Relaxed surfaces of BaAl2O4 (P63)

Miller indices refer to the conventional cell with roughly a = 10.5 Å, c = 8.8 Å. A slab's termination, or an adsorbate's site, needn't be the most stable one. Unless it was free, the lattice is the bulk crystal's, which may come from another functional.

A (10-10) slab (16 Al, 8 Ba and 32 O atoms), relaxed in r2SCAN with the first 28 atoms held:
56
Lattice="8.7883 0 0 0 10.458 0 0 0 24.9126" pbc="T T F"
O 8.687 0.518 10.837
O 6.145 1.644 10.767
O 2.25 3.551 10.784
O 6.532 6.902 10.841
O 1.751 8.821 10.772
Al 1.598 0.109 10.926
Al 6.987 0.107 10.899
Al 1.748 5.229 10.947
Al 7.013 5.229 10.947
O 8.775 5.229 10.947
Ba 8.681 2.691 12.449
O 6.532 4.484 12.448
Ba 8.681 7.798 12.394
O 6.644 9.76 12.431
O 2.138 0.745 12.464
Ba 4.286 2.538 12.464
O 2.25 5.927 12.482
Ba 4.286 7.889 12.519
Al 2.619 0 13.966
O 4.381 0 13.966
Al 6.142 0 13.966
Al 2.593 5.122 14.014
Al 5.992 5.12 13.986
O 6.644 1.678 14.129
O 1.751 3.585 14.145
O 4.292 4.711 14.076
O 6.145 6.866 14.141
O 2.138 8.785 14.071
O 2.266 8.605 7.847
Ba 3.789 10.349 7.865
O 1.53 3.189 8.008
Ba 0.322 5.084 8.054
O 4.307 2.667 8.772
Al 2.57 2.661 9.267
Al 2.448 7.911 9.398
O 6.658 4.267 9.516
O 6.568 9.565 9.507
Al 5.78 2.814 9.553
O 2.073 6.218 9.567
O 2.524 0.951 9.719
O 4.199 8.094 9.772
Al 5.863 8.083 9.824
Al 1.468 7.604 15.089
O 8.593 7.593 15.14
O 6.918 4.278 15.193
O 6.468 9.469 15.346
O 2.264 0.962 15.397
Al 1.386 2.415 15.36
O 2.174 6.122 15.406
Al 6.842 7.776 15.514
Al 6.965 2.568 15.646
O 8.701 2.562 16.141
Ba 4.716 0.145 16.859
O 5.924 2.04 16.904
Ba 8.183 5.338 17.047
O 6.66 7.082 17.065

A (10-10) slab with F added as an adsorbate (16 Al, 8 Ba, 1 F and 32 O atoms, net moment 1 μB), relaxed in r2SCAN with the first 32 atoms held:
57
Lattice="8.7883 0 0 0 10.458 0 0 0 24.9126" pbc="T T F"
O 2.266 8.605 6.597
Ba 3.789 10.349 6.615
O 1.53 3.189 6.758
Ba 0.322 5.084 6.804
O 4.307 2.667 7.522
Al 2.57 2.661 8.017
Al 2.448 7.911 8.148
Al 5.78 2.814 8.303
O 6.658 4.267 8.266
O 2.073 6.218 8.317
O 6.568 9.565 8.257
O 2.524 0.951 8.469
O 4.199 8.094 8.522
Al 5.863 8.083 8.574
O 6.145 1.644 9.517
O 2.25 3.551 9.534
O 1.751 8.821 9.522
Al 6.987 0.107 9.649
O 8.687 0.518 9.587
O 6.532 6.902 9.591
Al 1.598 0.109 9.676
Al 1.748 5.229 9.697
Al 7.013 5.229 9.697
O 8.775 5.229 9.697
Ba 8.681 7.798 11.144
O 2.138 0.745 11.214
Ba 4.286 2.538 11.214
Ba 8.681 2.691 11.199
O 6.532 4.484 11.198
O 2.25 5.927 11.232
O 6.644 9.76 11.181
Ba 4.286 7.889 11.269
O 4.441 0.224 12.611
Al 2.701 0.035 12.692
Al 6.194 0.046 12.718
O 4.284 4.757 12.722
Al 2.6 5.147 12.808
Al 5.992 5.086 12.777
O 2.301 8.798 12.817
O 7.016 1.577 12.914
O 6.309 6.823 12.864
O 1.709 3.609 13.099
O 6.905 4.217 13.978
O 8.71 7.764 13.999
O 2.259 0.923 14.147
O 2.105 6.192 14.11
Al 6.972 7.828 14.14
Al 1.661 7.874 14.146
O 6.318 9.409 14.067
Al 1.342 2.331 14.186
Al 6.996 2.497 14.461
O 8.72 2.59 15.076
Ba 8.726 5.262 15.357
O 5.811 1.885 15.517
Ba 4.483 0.012 15.597
F 2.235 8.553 15.61
O 6.733 7.027 15.738

A (10-10) slab with F added as an adsorbate (16 Al, 8 Ba, 1 F and 32 O atoms, net moment 1 μB), relaxed in r2SCAN with the first 32 atoms held:
57
Lattice="8.7883 0 0 0 10.458 0 0 0 24.9126" pbc="T T F"
O 2.266 8.605 6.597
Ba 3.789 10.349 6.615
O 1.53 3.189 6.758
Ba 0.322 5.084 6.804
O 4.307 2.667 7.522
Al 2.57 2.661 8.017
Al 2.448 7.911 8.148
Al 5.78 2.814 8.303
O 6.658 4.267 8.266
O 2.073 6.218 8.317
O 6.568 9.565 8.257
O 2.524 0.951 8.469
O 4.199 8.094 8.522
Al 5.863 8.083 8.574
O 6.145 1.644 9.517
O 2.25 3.551 9.534
O 1.751 8.821 9.522
Al 6.987 0.107 9.649
O 8.687 0.518 9.587
O 6.532 6.902 9.591
Al 1.598 0.109 9.676
Al 1.748 5.229 9.697
Al 7.013 5.229 9.697
O 8.775 5.229 9.697
Ba 8.681 7.798 11.144
O 2.138 0.745 11.214
Ba 4.286 2.538 11.214
Ba 8.681 2.691 11.199
O 6.532 4.484 11.198
O 2.25 5.927 11.232
O 6.644 9.76 11.181
Ba 4.286 7.889 11.269
O 4.399 0.074 12.578
Al 6.142 0.028 12.697
Al 2.668 0.068 12.719
O 4.333 4.868 12.676
O 6.711 1.672 12.791
Al 2.639 5.078 12.773
Al 6.028 5.153 12.751
O 6.344 6.898 12.83
O 1.863 3.519 12.943
O 2.256 8.809 12.881
Al 1.547 7.66 13.875
O 6.911 4.313 13.977
O 2.142 6.114 14.133
O 8.682 7.73 14.101
O 6.376 9.466 14.106
O 2.336 0.931 14.189
Al 6.93 7.838 14.186
Al 6.99 2.554 14.313
Al 1.594 2.484 14.358
O 8.7 2.53 14.694
Ba 8.733 5.038 15.496
Ba 4.549 0.333 15.608
O 5.94 2.05 15.563
F 2.207 3.325 15.737
O 6.668 6.983 15.751

A (10-10) slab (16 Al, 8 Ba and 32 O atoms), relaxed in r2SCAN with the first 32 atoms held:
56
Lattice="8.7883 0 0 0 10.458 0 0 0 24.9126" pbc="T T F"
O 2.266 8.605 6.597
Ba 3.789 10.349 6.615
O 1.53 3.189 6.758
Ba 0.322 5.084 6.804
O 4.307 2.667 7.522
Al 2.57 2.661 8.017
Al 2.448 7.911 8.148
Al 5.78 2.814 8.303
O 6.658 4.267 8.266
O 2.073 6.218 8.317
O 6.568 9.565 8.257
O 2.524 0.951 8.469
O 4.199 8.094 8.522
Al 5.863 8.083 8.574
O 6.145 1.644 9.517
O 2.25 3.551 9.534
O 1.751 8.821 9.522
Al 6.987 0.107 9.649
O 8.687 0.518 9.587
O 6.532 6.902 9.591
Al 1.598 0.109 9.676
Al 1.748 5.229 9.697
Al 7.013 5.229 9.697
O 8.775 5.229 9.697
Ba 8.681 7.798 11.144
O 2.138 0.745 11.214
Ba 4.286 2.538 11.214
Ba 8.681 2.691 11.199
O 6.532 4.484 11.198
O 2.25 5.927 11.232
O 6.644 9.76 11.181
Ba 4.286 7.889 11.269
O 4.469 0.295 12.629
Al 6.222 0.045 12.714
Al 2.738 0.099 12.73
O 4.313 4.787 12.713
Al 2.627 5.091 12.796
Al 6.022 5.128 12.773
O 6.321 6.868 12.803
O 7.06 1.565 12.925
O 1.816 3.523 12.996
O 2.442 8.832 12.986
Al 1.567 7.666 13.842
O 8.691 7.804 13.852
O 6.93 4.226 13.952
O 6.327 9.416 14.059
O 2.288 0.938 14.21
Al 1.395 2.378 14.202
O 2.131 6.112 14.157
Al 6.918 7.79 14.216
Al 7.072 2.525 14.437
O 8.769 2.627 15.075
Ba 4.672 0.084 15.615
O 5.926 1.941 15.567
Ba 8.367 5.357 15.701
O 6.771 7.036 15.739
